Relaxed surfaces of Li7Nb9O18 (P-62m)

Miller indices refer to the conventional cell with roughly a = 5.1 Å, c = 15.8 Å. A slab's termination, or an adsorbate's site, needn't be the most stable one. Unless it was free, the lattice is the bulk crystal's, which may come from another functional.

A (0001) slab (14 Li, 18 Nb and 36 O atoms), relaxed in r2SCAN:
68
Lattice="5.0631 0 0 0 8.7696 0 0 0 30.6455" pbc="T T F"
Li 0.004 0 7.802
O 1.632 0 8.903
O 4.246 1.403 8.891
O 1.69 2.912 8.936
O 4.217 4.385 8.922
O 1.69 5.858 8.936
O 4.246 7.366 8.891
Nb 3.343 0 10.134
Nb 0.858 1.485 10.139
Nb 3.384 2.906 10.088
Nb 0.826 4.385 10.089
Nb 3.384 5.863 10.088
Nb 0.858 7.284 10.139
O 4.214 1.464 11.438
O 1.7 2.937 11.436
O 4.217 4.385 11.421
O 1.7 5.832 11.436
O 4.214 7.306 11.438
O 1.675 0 11.454
Li 5.061 0 12.706
Li 2.538 1.474 12.71
Li 5.057 2.936 12.7
Li 2.534 4.385 12.683
Li 5.057 5.834 12.7
Li 2.538 7.296 12.71
O 3.376 0 14.013
O 0.844 1.462 14.013
O 3.376 2.923 14.013
O 0.842 4.385 14.012
O 3.376 5.846 14.013
O 0.844 7.307 14.013
Nb 1.687 0 15.322
Nb 4.219 1.461 15.324
Nb 1.688 2.923 15.322
Nb 4.219 4.385 15.323
Nb 1.688 5.846 15.322
Nb 4.219 7.308 15.324
O 3.374 0 16.633
O 0.845 1.462 16.633
O 3.375 2.922 16.633
O 0.845 4.385 16.633
O 3.375 5.847 16.633
O 0.845 7.308 16.633
Li 2.526 1.449 17.946
Li 0.006 2.911 17.935
Li 2.529 4.385 17.94
Li 0.006 5.858 17.935
Li 2.526 7.321 17.946
Li 0.003 0 17.963
O 1.686 0 19.225
O 4.232 1.447 19.21
O 1.683 2.921 19.208
O 4.207 4.385 19.192
O 1.683 5.848 19.208
O 4.232 7.322 19.21
Nb 3.39 2.9 20.506
Nb 0.812 4.385 20.512
Nb 3.39 5.87 20.506
Nb 3.358 0 20.556
Nb 0.852 1.479 20.557
Nb 0.852 7.291 20.557
O 1.686 0 21.724
O 4.221 1.473 21.709
O 4.164 4.385 21.742
O 4.221 7.297 21.709
O 1.715 2.982 21.755
O 1.715 5.788 21.755
Li 2.536 4.385 22.844

A (11-20) slab (35 Li, 45 Nb and 90 O atoms), relaxed in r2SCAN with the first 61 atoms held:
170
Lattice="8.7696 0 0 0 15.8655 0 0 0 28.3228" pbc="T T F"
Nb 0 2.721 12.453
Nb 2.888 2.721 12.514
Nb 5.882 2.721 12.514
O 0 6.621 12.493
O 2.922 6.621 12.494
O 5.847 6.621 12.494
O 0 9.245 12.493
O 2.922 9.245 12.494
O 5.847 9.245 12.494
Nb 0 13.145 12.453
Nb 2.888 13.145 12.514
Nb 5.882 13.145 12.514
O 4.385 1.522 13.285
O 1.45 4.044 13.345
O 4.385 4.044 13.324
O 7.32 4.044 13.345
Nb 1.461 7.933 13.338
Nb 4.385 7.933 13.337
Nb 7.309 7.933 13.338
O 1.45 11.822 13.345
O 4.385 11.822 13.324
O 7.32 11.822 13.345
O 4.385 14.344 13.285
O 1.416 1.522 13.364
O 7.354 1.522 13.364
O 1.416 14.344 13.364
O 7.354 14.344 13.364
Li 0 0 14.182
Li 0 5.302 14.182
Li 2.923 5.321 14.182
Li 5.846 5.321 14.182
Li 2.923 10.544 14.182
Li 5.846 10.544 14.182
Li 0 10.564 14.182
Nb 1.497 2.721 15.046
Nb 4.385 2.721 14.985
Nb 7.273 2.721 15.046
O 1.462 6.621 15.026
O 4.385 6.621 15.024
O 7.307 6.621 15.026
O 1.462 9.245 15.026
O 4.385 9.245 15.024
O 7.307 9.245 15.026
Nb 1.497 13.145 15.046
Nb 4.385 13.145 14.985
Nb 7.273 13.145 15.046
O 0 1.522 15.817
O 0 14.344 15.817
O 2.969 1.522 15.896
O 5.801 1.522 15.896
O 0 4.044 15.855
O 2.935 4.044 15.876
O 5.834 4.044 15.876
Nb 0 7.933 15.869
Nb 2.924 7.933 15.87
Nb 5.846 7.933 15.87
O 0 11.822 15.855
O 2.935 11.822 15.876
O 5.834 11.822 15.876
O 2.969 14.344 15.896
O 5.801 14.344 15.896
Nb 0 2.907 7.519
Nb 2.916 2.875 7.53
Nb 5.853 2.875 7.53
Nb 0 12.958 7.519
Nb 2.916 12.991 7.53
Nb 5.853 12.991 7.53
O 1.431 1.623 8.139
O 4.385 1.638 8.091
O 7.339 1.623 8.139
O 1.431 14.243 8.139
O 4.385 14.228 8.091
O 7.339 14.243 8.139
O 4.385 4.149 8.259
O 1.47 4.161 8.277
O 7.3 4.161 8.277
O 1.47 11.704 8.277
O 4.385 11.717 8.259
O 7.3 11.704 8.277
Li 0 5.437 9.336
Li 2.922 5.437 9.332
Li 5.848 5.437 9.332
Li 0 10.429 9.336
Li 2.922 10.428 9.332
Li 5.848 10.428 9.332
Li 0 0 9.491
Nb 1.482 2.763 9.974
Nb 4.385 2.759 9.984
Nb 7.288 2.763 9.974
Nb 1.482 13.103 9.974
Nb 4.385 13.107 9.984
Nb 7.288 13.103 9.974
O 1.462 6.627 10.075
O 4.385 6.627 10.074
O 7.308 6.627 10.075
O 1.462 9.239 10.075
O 4.385 9.239 10.074
O 7.308 9.239 10.075
O 0 1.525 10.707
O 0 14.34 10.707
O 2.951 1.532 10.791
O 5.819 1.532 10.791
O 0 4.052 10.801
O 2.924 4.06 10.83
O 5.845 4.06 10.83
Nb 0 7.933 10.808
Nb 2.924 7.933 10.808
Nb 5.846 7.933 10.808
O 0 11.814 10.801
O 2.924 11.805 10.83
O 5.845 11.805 10.83
O 2.951 14.333 10.791
O 5.819 14.333 10.791
Li 4.385 5.342 11.687
Li 1.467 5.355 11.691
Li 7.303 5.355 11.691
Li 1.467 10.51 11.691
Li 4.385 10.523 11.687
Li 7.303 10.51 11.691
Li 4.385 0 11.791
Li 4.385 0 16.732
Li 4.385 5.207 16.695
Li 1.48 5.266 16.673
Li 7.289 5.266 16.673
Li 1.48 10.6 16.673
Li 7.289 10.6 16.673
Li 4.385 10.658 16.695
Nb 0 2.771 17.548
O 0 6.639 17.546
O 2.925 6.636 17.547
O 5.844 6.636 17.547
O 0 9.226 17.546
O 2.925 9.229 17.547
O 5.844 9.229 17.547
Nb 0 13.094 17.548
Nb 2.835 2.626 17.659
Nb 5.935 2.626 17.659
Nb 2.835 13.24 17.659
Nb 5.935 13.24 17.659
O 4.385 1.483 18.108
O 4.385 14.382 18.108
Li 0 0 18.341
O 1.4 1.553 18.35
O 7.369 1.553 18.35
O 4.385 3.979 18.294
O 1.465 4.087 18.284
O 7.304 4.087 18.284
O 1.465 11.778 18.284
O 7.304 11.778 18.284
O 4.385 11.886 18.294
O 1.4 14.313 18.35
O 7.369 14.313 18.35
Nb 1.462 7.933 18.374
Nb 4.385 7.933 18.372
Nb 7.308 7.933 18.374
Li 2.944 5.211 19.033
Li 5.826 5.211 19.033
Li 2.944 10.655 19.033
Li 5.826 10.655 19.033
Li 0 5.245 19.05
Li 0 10.62 19.05
O 1.46 6.625 20.072
O 4.385 6.62 20.067
O 7.309 6.625 20.072
O 1.46 9.24 20.072
O 4.385 9.245 20.067
O 7.309 9.24 20.072
Nb 0 7.933 20.804
Nb 2.923 7.933 20.8
Nb 5.846 7.933 20.8

A (11-21) slab (35 Li, 45 Nb and 90 O atoms), relaxed in r2SCAN with the first 74 atoms held:
170
Lattice="8.7696 0 0 4.3848 16.0662 0 0 0 28.9749" pbc="T T F"
Li 4.385 4.039 12.004
Li 1.462 4.058 12.007
Li 7.308 4.058 12.007
O 2.935 10.609 12.204
O 5.834 10.609 12.204
O 8.77 10.613 12.184
Nb 8.77 1.363 12.39
Nb 2.888 1.354 12.45
Nb 5.882 1.354 12.45
O 8.77 13.109 12.543
O 5.801 13.096 12.621
O 11.738 13.096 12.621
Li 4.385 9.235 12.833
Li 7.308 9.216 12.83
Li 10.231 9.216 12.83
O 4.385 0.049 13.022
O 2.922 5.208 13.045
O 5.847 5.208 13.045
O 8.77 5.209 13.044
O 1.416 0.036 13.101
O 7.354 0.036 13.101
O 1.45 2.53 13.479
O 4.385 2.533 13.458
O 7.32 2.53 13.479
O 2.922 7.799 13.459
O 5.847 7.799 13.459
O 8.77 7.8 13.457
Li 4.385 14.471 13.668
Nb 8.77 11.657 14.032
Nb 4.385 6.371 14.084
Nb 7.309 6.371 14.085
Nb 10.231 6.371 14.085
Nb 5.882 11.648 14.093
Nb 11.657 11.648 14.093
Li 8.77 3.64 14.503
Li 2.923 3.659 14.507
Li 5.846 3.659 14.507
O 4.385 10.214 14.684
O 7.32 10.21 14.704
O 10.219 10.21 14.704
Nb 4.385 0.964 14.89
Nb 1.497 0.955 14.95
Nb 7.273 0.955 14.95
O 4.385 12.71 15.043
O 7.354 12.698 15.121
O 10.185 12.698 15.121
Li 2.923 8.817 15.33
Li 5.846 8.817 15.33
Li 8.77 8.836 15.333
O 1.462 4.81 15.545
O 4.385 4.81 15.544
O 7.307 4.81 15.545
O 4.385 15.716 15.522
O 7.354 15.704 15.601
O 10.185 15.704 15.601
O 2.935 2.131 15.979
O 5.834 2.131 15.979
O 8.77 2.134 15.958
O 4.385 7.401 15.957
O 7.307 7.4 15.959
O 10.232 7.4 15.959
Li 8.77 14.072 16.168
Nb 4.385 11.259 16.532
Nb 2.924 5.972 16.585
Nb 5.846 5.972 16.585
Nb 8.77 5.972 16.584
Nb 7.273 11.249 16.593
Nb 10.266 11.249 16.593
Li 4.385 3.241 17.003
Li 1.462 3.26 17.006
Li 7.308 3.26 17.006
O 2.935 9.811 17.204
O 5.834 9.811 17.204
O 8.77 9.815 17.184
Nb 2.929 2.225 7.543
Nb 5.841 2.225 7.543
Nb 8.77 2.281 7.532
O 4.385 0.891 7.947
O 1.408 0.867 7.958
O 7.361 0.867 7.958
O 4.385 13.531 8.316
O 1.472 3.391 8.482
O 4.385 3.377 8.47
O 7.297 3.391 8.482
Li 4.385 15.533 8.6
Nb 8.77 12.311 9.137
Nb 5.884 12.511 9.167
Nb 11.655 12.511 9.167
O 4.385 11.135 9.619
Li 2.92 4.524 9.723
Li 5.85 4.524 9.723
Li 8.77 4.526 9.725
O 7.3 10.969 9.729
O 10.239 10.969 9.729
Nb 1.481 1.761 9.942
Nb 7.288 1.761 9.942
Nb 4.385 1.758 9.952
O 7.336 13.52 10.031
O 10.203 13.52 10.031
O 8.77 0.413 10.466
Li 2.874 9.5 10.506
Li 5.896 9.5 10.506
Li 8.77 9.5 10.514
O 2.948 0.422 10.577
O 5.821 0.422 10.577
O 4.385 5.595 10.649
O 7.308 5.594 10.649
O 10.231 5.594 10.649
O 2.921 2.925 10.983
O 5.848 2.925 10.983
O 8.77 2.921 10.951
O 4.385 8.191 11.054
O 7.31 8.183 11.062
O 10.229 8.183 11.062
Li 8.77 14.891 11.448
Nb 2.925 6.774 11.583
Nb 5.845 6.774 11.583
Nb 8.77 6.772 11.584
Nb 4.385 12.033 11.622
Nb 7.285 12.038 11.589
Nb 10.254 12.038 11.589
Nb 8.77 0.594 17.43
Nb 2.828 0.442 17.525
Nb 5.941 0.442 17.525
O 5.772 12.264 17.641
O 8.77 12.285 17.593
O 11.767 12.264 17.641
Li 4.385 8.541 17.841
Li 7.298 8.493 17.798
Li 10.241 8.493 17.798
O 8.77 15.311 17.757
O 2.927 4.426 18.041
O 5.843 4.426 18.041
O 8.77 4.429 18.04
O 5.792 15.35 18.073
O 11.747 15.35 18.073
O 4.385 1.679 18.358
O 1.459 1.798 18.361
O 7.311 1.798 18.361
O 2.927 6.986 18.449
O 5.843 6.986 18.449
O 8.77 6.98 18.446
Li 4.385 13.717 18.414
Nb 4.385 5.58 19.061
Nb 7.307 5.579 19.062
Nb 10.232 5.579 19.062
Nb 8.77 10.833 19.097
Nb 5.933 10.939 19.225
Nb 11.606 10.939 19.225
Li 2.944 2.771 19.286
Li 5.826 2.771 19.286
Li 8.77 2.798 19.314
O 7.317 9.378 19.56
O 10.222 9.378 19.56
O 4.385 9.499 19.636
O 4.385 12.024 19.818
Li 8.77 8.14 20.136
Li 2.932 8.168 20.142
Li 5.838 8.168 20.142
O 7.312 11.823 20.1
O 10.227 11.823 20.1
O 1.46 4.02 20.533
O 4.385 4.015 20.527
O 7.31 4.02 20.533
O 4.385 6.601 20.944
O 7.308 6.598 20.946
O 10.231 6.598 20.946
Nb 2.923 5.193 21.457
Nb 5.847 5.193 21.457
Nb 8.77 5.195 21.46

A (11-22) slab (35 Li, 45 Nb and 90 O atoms), relaxed in r2SCAN with the first 59 atoms held:
170
Lattice="8.7696 0 0 0 16.6538 0 0 0 26.8643" pbc="T T F"
Li 0 8.525 11.421
Li 2.923 8.506 11.415
Li 5.846 8.506 11.415
O 4.385 12.398 11.716
O 1.462 7.011 11.824
O 4.385 7.011 11.823
O 7.307 7.011 11.824
O 1.416 12.374 11.792
O 7.354 12.374 11.792
Nb 0 0.039 12.213
Li 4.385 2.742 12.233
Li 1.462 2.76 12.239
Li 7.308 2.76 12.239
Nb 0 5.505 12.228
Nb 2.924 5.505 12.229
Nb 5.846 5.505 12.229
Nb 2.888 0.02 12.272
Nb 5.882 0.02 12.272
O 4.385 15.298 12.642
O 1.416 15.274 12.717
O 7.354 15.274 12.717
Nb 1.497 10.721 13.029
Nb 4.385 10.739 12.971
Nb 7.273 10.721 13.029
Li 0 13.575 13.033
O 4.385 1.035 13.445
O 0 3.742 13.437
O 2.922 3.742 13.439
O 5.847 3.742 13.439
O 0 9.214 13.398
O 2.935 9.208 13.418
O 5.834 9.208 13.418
O 1.45 1.028 13.465
O 7.32 1.028 13.465
Li 1.462 7.736 13.827
Li 7.308 7.736 13.827
Li 4.385 7.755 13.833
O 0 11.628 14.128
O 0 6.242 14.235
O 2.922 6.241 14.236
O 5.847 6.241 14.236
O 2.969 11.604 14.203
O 5.801 11.604 14.203
Li 0 1.972 14.645
Nb 1.461 4.735 14.641
Nb 4.385 4.735 14.64
Nb 7.309 4.735 14.641
Nb 4.385 15.923 14.625
Li 2.923 1.991 14.651
Li 5.846 1.991 14.651
Nb 1.497 15.904 14.683
Nb 7.273 15.904 14.683
O 0 14.528 15.053
O 2.969 14.504 15.129
O 5.801 14.504 15.129
Nb 0 9.97 15.383
Nb 2.888 9.951 15.441
Nb 5.882 9.951 15.441
Li 4.385 12.806 15.445
Nb 2.925 1.518 7.528
Nb 5.845 1.518 7.528
Nb 0 1.585 7.52
O 0 13.439 7.593
O 4.385 0.151 7.744
O 1.408 0.129 7.755
O 7.362 0.129 7.755
Nb 4.385 12.128 8.229
Li 0 15.344 8.194
Nb 1.498 12.31 8.288
Nb 7.271 12.31 8.288
O 0 10.883 8.529
O 1.474 2.537 8.605
O 4.385 2.526 8.587
O 7.296 2.537 8.605
O 2.918 10.713 8.609
O 5.852 10.713 8.609
O 0 5.356 8.821
O 2.921 5.358 8.821
O 5.848 5.358 8.821
Li 1.51 9.149 9.143
Li 7.26 9.149 9.143
Li 4.385 9.151 9.154
O 2.948 13.184 9.294
O 5.821 13.184 9.294
O 0 7.795 9.51
O 2.926 7.785 9.519
O 5.843 7.785 9.519
Li 0 3.653 9.715
Li 2.921 3.652 9.69
Li 5.849 3.652 9.69
Nb 1.46 6.312 9.783
Nb 4.385 6.307 9.784
Nb 7.31 6.312 9.783
Nb 1.479 0.768 9.852
Nb 4.385 0.765 9.863
Nb 7.29 0.768 9.852
O 0 16.016 10.184
O 2.95 16.012 10.294
O 5.82 16.012 10.294
Nb 0 11.465 10.643
Nb 2.901 11.483 10.612
Nb 5.869 11.483 10.612
Li 4.385 14.32 10.905
O 0 1.785 11.004
O 2.921 1.782 11.04
O 5.849 1.782 11.04
O 1.461 4.542 11.038
O 4.385 4.541 11.037
O 7.309 4.542 11.038
O 1.464 9.969 10.998
O 4.385 9.994 10.989
O 7.305 9.969 10.998
O 1.412 8.473 15.843
O 4.385 8.455 15.815
O 7.358 8.473 15.843
O 2.964 0.219 15.895
O 5.806 0.219 15.895
O 0 0.271 15.856
O 1.464 2.971 15.876
O 4.385 2.97 15.873
O 7.305 2.971 15.876
Li 2.911 7.053 16.229
Li 5.859 7.053 16.229
Li 0 7.099 16.285
O 1.459 5.469 16.628
O 4.385 5.462 16.624
O 7.311 5.469 16.628
O 1.388 10.817 16.623
O 4.385 10.837 16.576
O 7.381 10.817 16.623
Li 4.385 1.134 16.94
Li 1.477 1.186 16.939
Li 7.293 1.186 16.939
Nb 0 3.992 17.051
Nb 2.924 3.99 17.051
Nb 5.845 3.99 17.051
Nb 2.826 14.964 17.128
Nb 5.944 14.964 17.128
Nb 0 15.149 17.051
O 4.385 13.756 17.188
O 1.404 13.763 17.528
O 7.366 13.763 17.528
Li 0 12.077 17.627
Nb 4.385 9.187 17.853
Nb 1.55 9.281 18.001
Nb 7.22 9.281 18.001
O 2.929 7.684 18.091
O 5.841 7.684 18.091
O 0 7.801 18.199
O 4.385 16.09 18.167
O 1.456 16.235 18.164
O 7.313 16.235 18.164
O 0 2.249 18.365
O 2.928 2.235 18.367
O 5.842 2.235 18.367
Li 1.451 6.404 18.496
Li 4.385 6.373 18.479
Li 7.319 6.404 18.496
O 0 10.275 18.743
Li 0 0.415 18.998
Li 2.947 0.373 18.965
Li 5.822 0.373 18.965
O 0 4.81 19.032
O 2.925 4.802 19.033
O 5.845 4.802 19.033
O 2.931 10.023 18.996
O 5.839 10.023 18.996
Nb 1.463 3.359 19.419
Nb 4.385 3.355 19.42
Nb 7.306 3.359 19.419

A (11-22) slab (35 Li, 45 Nb and 90 O atoms), relaxed in r2SCAN with the first 86 atoms held:
170
Lattice="8.7696 0 0 0 16.6538 0 0 0 29.2663" pbc="T T F"
O 4.385 12.398 11.716
O 1.462 7.011 11.824
O 4.385 7.011 11.823
O 7.307 7.011 11.824
O 1.416 12.374 11.792
O 7.354 12.374 11.792
Nb 0 0.039 12.213
Li 4.385 2.742 12.233
Li 1.462 2.76 12.239
Li 7.308 2.76 12.239
Nb 0 5.505 12.228
Nb 2.924 5.505 12.229
Nb 5.846 5.505 12.229
Nb 2.888 0.02 12.272
Nb 5.882 0.02 12.272
O 4.385 15.298 12.642
O 1.416 15.274 12.717
O 7.354 15.274 12.717
Nb 1.497 10.721 13.029
Nb 4.385 10.739 12.971
Nb 7.273 10.721 13.029
Li 0 13.575 13.033
O 4.385 1.035 13.445
O 0 3.742 13.437
O 2.922 3.742 13.439
O 5.847 3.742 13.439
O 0 9.214 13.398
O 2.935 9.208 13.418
O 5.834 9.208 13.418
O 1.45 1.028 13.465
O 7.32 1.028 13.465
Li 1.462 7.736 13.827
Li 7.308 7.736 13.827
Li 4.385 7.755 13.833
O 0 11.628 14.128
O 0 6.242 14.235
O 2.922 6.241 14.236
O 5.847 6.241 14.236
O 2.969 11.604 14.203
O 5.801 11.604 14.203
Li 0 1.972 14.645
Nb 1.461 4.735 14.641
Nb 4.385 4.735 14.64
Nb 7.309 4.735 14.641
Nb 4.385 15.923 14.625
Li 2.923 1.991 14.651
Li 5.846 1.991 14.651
Nb 1.497 15.904 14.683
Nb 7.273 15.904 14.683
O 0 14.528 15.053
O 2.969 14.504 15.129
O 5.801 14.504 15.129
Nb 0 9.97 15.383
Nb 2.888 9.951 15.441
Nb 5.882 9.951 15.441
Li 4.385 12.806 15.445
O 4.385 2.973 15.849
O 1.45 8.438 15.83
O 4.385 8.444 15.81
O 7.32 8.438 15.83
O 0 0.265 15.857
O 2.935 0.259 15.877
O 5.834 0.259 15.877
O 1.462 2.972 15.85
O 7.307 2.972 15.85
Li 0 6.985 16.245
Li 2.923 6.967 16.239
Li 5.846 6.967 16.239
O 4.385 10.859 16.54
O 1.462 5.472 16.648
O 4.385 5.472 16.647
O 7.307 5.472 16.648
O 1.416 10.835 16.615
O 7.354 10.835 16.615
Nb 0 15.153 17.037
Li 1.462 1.221 17.063
Li 4.385 1.202 17.057
Li 7.308 1.221 17.063
Nb 0 3.966 17.052
Nb 2.924 3.965 17.053
Nb 5.846 3.965 17.053
Nb 2.888 15.135 17.095
Nb 5.882 15.135 17.095
O 1.416 13.734 17.54
O 7.354 13.734 17.54
O 4.385 13.759 17.465
Nb 2.93 1.611 7.552
Nb 5.84 1.611 7.552
Nb 0 1.676 7.554
O 1.401 0.195 7.771
O 4.385 0.226 7.761
O 7.368 0.195 7.771
Li 0 15.529 8.307
O 4.385 2.608 8.648
O 1.476 2.625 8.665
O 7.294 2.625 8.665
Nb 1.485 0.797 9.857
Nb 4.385 0.781 9.857
Nb 7.284 0.797 9.857
Li 2.922 3.556 10.049
Li 5.848 3.556 10.049
Li 0 3.559 10.056
O 0 16.031 10.173
O 2.953 15.995 10.281
O 5.816 15.995 10.281
Nb 0 11.404 10.691
Nb 2.894 11.433 10.684
Nb 5.876 11.433 10.684
O 4.385 9.997 10.921
O 0 1.791 11.026
O 1.472 9.958 10.968
O 7.298 9.958 10.968
Li 4.385 14.473 10.999
O 2.926 1.782 11.054
O 5.844 1.782 11.054
O 1.462 4.464 11.142
O 4.385 4.463 11.142
O 7.308 4.464 11.142
Li 0 8.357 11.541
Li 2.917 8.35 11.531
Li 5.853 8.35 11.531
Li 0 12.321 17.424
Nb 4.385 9.232 17.775
Nb 1.473 9.18 17.86
Nb 7.296 9.18 17.86
O 1.463 16.241 18.134
O 4.385 16.226 18.12
O 7.306 16.241 18.134
O 0 7.671 18.231
O 2.965 7.696 18.234
O 5.805 7.696 18.234
O 0 2.222 18.256
O 2.924 2.224 18.258
O 5.845 2.224 18.258
Li 1.487 6.273 18.624
Li 7.282 6.273 18.624
Li 4.385 6.33 18.656
O 0 4.679 19.043
O 2.924 4.686 19.045
O 5.846 4.686 19.045
O 0 10.016 19.044
O 2.983 9.966 19.087
O 5.786 9.966 19.087
Li 0 0.385 19.241
Li 2.926 0.403 19.252
Li 5.844 0.403 19.252
Nb 1.461 3.202 19.439
Nb 4.385 3.205 19.439
Nb 7.308 3.202 19.439
Nb 0 8.365 20.306
Nb 2.865 8.477 20.431
Nb 5.904 8.477 20.431
O 1.46 6.876 20.49
O 7.31 6.876 20.49
O 4.385 6.957 20.552
O 1.464 1.437 20.652
O 4.385 1.439 20.652
O 7.306 1.437 20.652
Li 0 5.545 20.888
Li 2.941 5.589 20.883
Li 5.829 5.589 20.883
O 4.385 9.323 21.291
O 1.456 9.18 21.425
O 7.313 9.18 21.425
O 1.458 3.924 21.456
O 4.385 3.931 21.453
O 7.311 3.924 21.456
Nb 0 2.454 21.748
Nb 2.923 2.46 21.748
Nb 5.846 2.46 21.748

A (11-21) slab (35 Li, 45 Nb and 90 O atoms), relaxed in r2SCAN with the first 62 atoms held:
170
Lattice="8.7696 0 0 4.3848 16.0662 0 0 0 27.7538" pbc="T T F"
O 1.45 2.53 11.836
O 4.385 2.533 11.816
O 7.32 2.53 11.836
O 2.922 7.799 11.816
O 5.847 7.799 11.816
O 8.77 7.8 11.815
Li 4.385 14.471 12.026
Nb 4.385 6.371 12.442
Nb 7.309 6.371 12.443
Nb 10.231 6.371 12.443
Nb 8.77 11.657 12.39
Nb 5.882 11.648 12.45
Nb 11.657 11.648 12.45
Li 8.77 3.64 12.861
Li 2.923 3.659 12.864
Li 5.846 3.659 12.864
O 4.385 10.214 13.041
O 7.32 10.21 13.062
O 10.219 10.21 13.062
Nb 4.385 0.964 13.247
Nb 1.497 0.955 13.308
Nb 7.273 0.955 13.308
O 4.385 12.71 13.4
O 7.354 12.698 13.478
O 10.185 12.698 13.478
Li 2.923 8.817 13.687
Li 5.846 8.817 13.687
Li 8.77 8.836 13.69
O 1.462 4.81 13.903
O 4.385 4.81 13.901
O 7.307 4.81 13.903
O 4.385 15.716 13.88
O 7.354 15.704 13.958
O 10.185 15.704 13.958
O 2.935 2.131 14.336
O 5.834 2.131 14.336
O 8.77 2.134 14.316
O 4.385 7.401 14.315
O 7.307 7.4 14.316
O 10.232 7.4 14.316
Li 8.77 14.072 14.525
Nb 2.924 5.972 14.942
Nb 5.846 5.972 14.942
Nb 8.77 5.972 14.941
Nb 4.385 11.259 14.89
Nb 7.273 11.249 14.95
Nb 10.266 11.249 14.95
Li 4.385 3.241 15.361
Li 1.462 3.26 15.364
Li 7.308 3.26 15.364
O 8.77 9.815 15.541
O 2.935 9.811 15.562
O 5.834 9.811 15.562
Nb 8.77 0.566 15.747
Nb 2.888 0.556 15.808
Nb 5.882 0.556 15.808
O 8.77 12.311 15.9
O 5.801 12.299 15.978
O 11.738 12.299 15.978
Li 4.385 8.438 16.19
Li 7.308 8.418 16.187
Li 10.231 8.418 16.187
O 4.385 13.038 6.406
O 8.77 1.32 7.139
Nb 8.77 12.202 7.478
Nb 5.86 12.33 7.465
Nb 11.679 12.33 7.465
O 4.385 10.962 8.049
O 7.303 10.875 8.086
O 10.236 10.875 8.086
Nb 1.475 1.724 8.348
Nb 7.295 1.724 8.348
O 7.312 13.423 8.284
O 10.227 13.423 8.284
Nb 4.385 1.865 8.396
O 2.938 0.452 8.822
O 5.831 0.452 8.822
Li 2.901 9.482 8.855
Li 5.869 9.482 8.855
Li 8.77 9.477 8.871
O 4.385 5.692 9.099
O 7.307 5.692 9.098
O 10.232 5.692 9.098
O 8.77 2.859 9.297
O 2.918 2.933 9.369
O 5.852 2.933 9.369
O 4.385 8.197 9.418
O 7.31 8.191 9.425
O 10.229 8.191 9.425
Nb 2.924 6.78 9.903
Nb 5.846 6.78 9.903
Nb 8.77 6.777 9.903
Nb 7.278 12.01 9.928
Nb 10.261 12.01 9.928
Li 8.77 14.813 9.9
Nb 4.385 11.988 9.954
Li 1.473 4.139 10.218
Li 7.297 4.139 10.218
Li 4.385 4.153 10.264
O 2.917 10.583 10.571
O 5.853 10.583 10.571
O 8.77 10.614 10.553
Nb 2.894 1.357 10.802
Nb 5.876 1.357 10.802
Nb 8.77 1.361 10.83
O 8.77 13.121 10.846
O 5.787 13.099 10.92
O 11.752 13.099 10.92
Li 4.385 9.174 11.201
Li 7.304 9.169 11.206
Li 10.235 9.169 11.206
O 1.406 0.017 11.43
O 4.385 0.028 11.351
O 7.363 0.017 11.43
O 2.924 5.24 11.418
O 5.846 5.24 11.418
O 8.77 5.237 11.416
O 2.92 4.414 16.427
O 5.85 4.414 16.427
O 8.77 4.414 16.425
O 8.77 15.315 16.444
O 5.786 15.316 16.508
O 11.753 15.316 16.508
O 4.385 1.755 16.808
O 2.925 6.997 16.797
O 5.844 6.997 16.797
O 8.77 6.996 16.795
O 1.422 1.708 16.856
O 7.347 1.708 16.856
Li 4.385 13.655 17.052
Nb 4.385 5.598 17.438
Nb 7.309 5.598 17.438
Nb 10.23 5.598 17.438
Nb 8.77 10.807 17.409
Nb 5.936 10.928 17.54
Nb 11.603 10.928 17.54
Li 2.903 2.826 17.748
Li 5.866 2.826 17.748
Li 8.77 2.772 17.759
O 7.305 9.396 17.931
O 10.234 9.396 17.931
O 4.385 9.499 17.951
O 4.385 11.988 18.166
Nb 4.385 0.219 18.281
Nb 1.552 0.037 18.38
Nb 7.217 0.037 18.38
O 7.369 11.888 18.392
O 10.17 11.888 18.392
Li 8.77 8.147 18.529
Li 2.948 8.18 18.505
Li 5.821 8.18 18.505
Li 8.77 13.403 18.641
O 4.385 14.918 18.666
O 7.372 14.968 18.93
O 10.167 14.968 18.93
O 1.457 4.068 18.988
O 4.385 4.08 18.986
O 7.312 4.068 18.988
O 8.77 1.312 19.234
O 2.924 1.442 19.215
O 5.846 1.442 19.215
O 4.385 6.711 19.274
O 7.311 6.702 19.279
O 10.228 6.702 19.279
Li 1.436 2.351 19.896
Li 4.385 2.394 19.925
Li 7.334 2.351 19.896
Nb 2.921 5.33 19.874
Nb 5.848 5.33 19.874
Nb 8.77 5.324 19.876
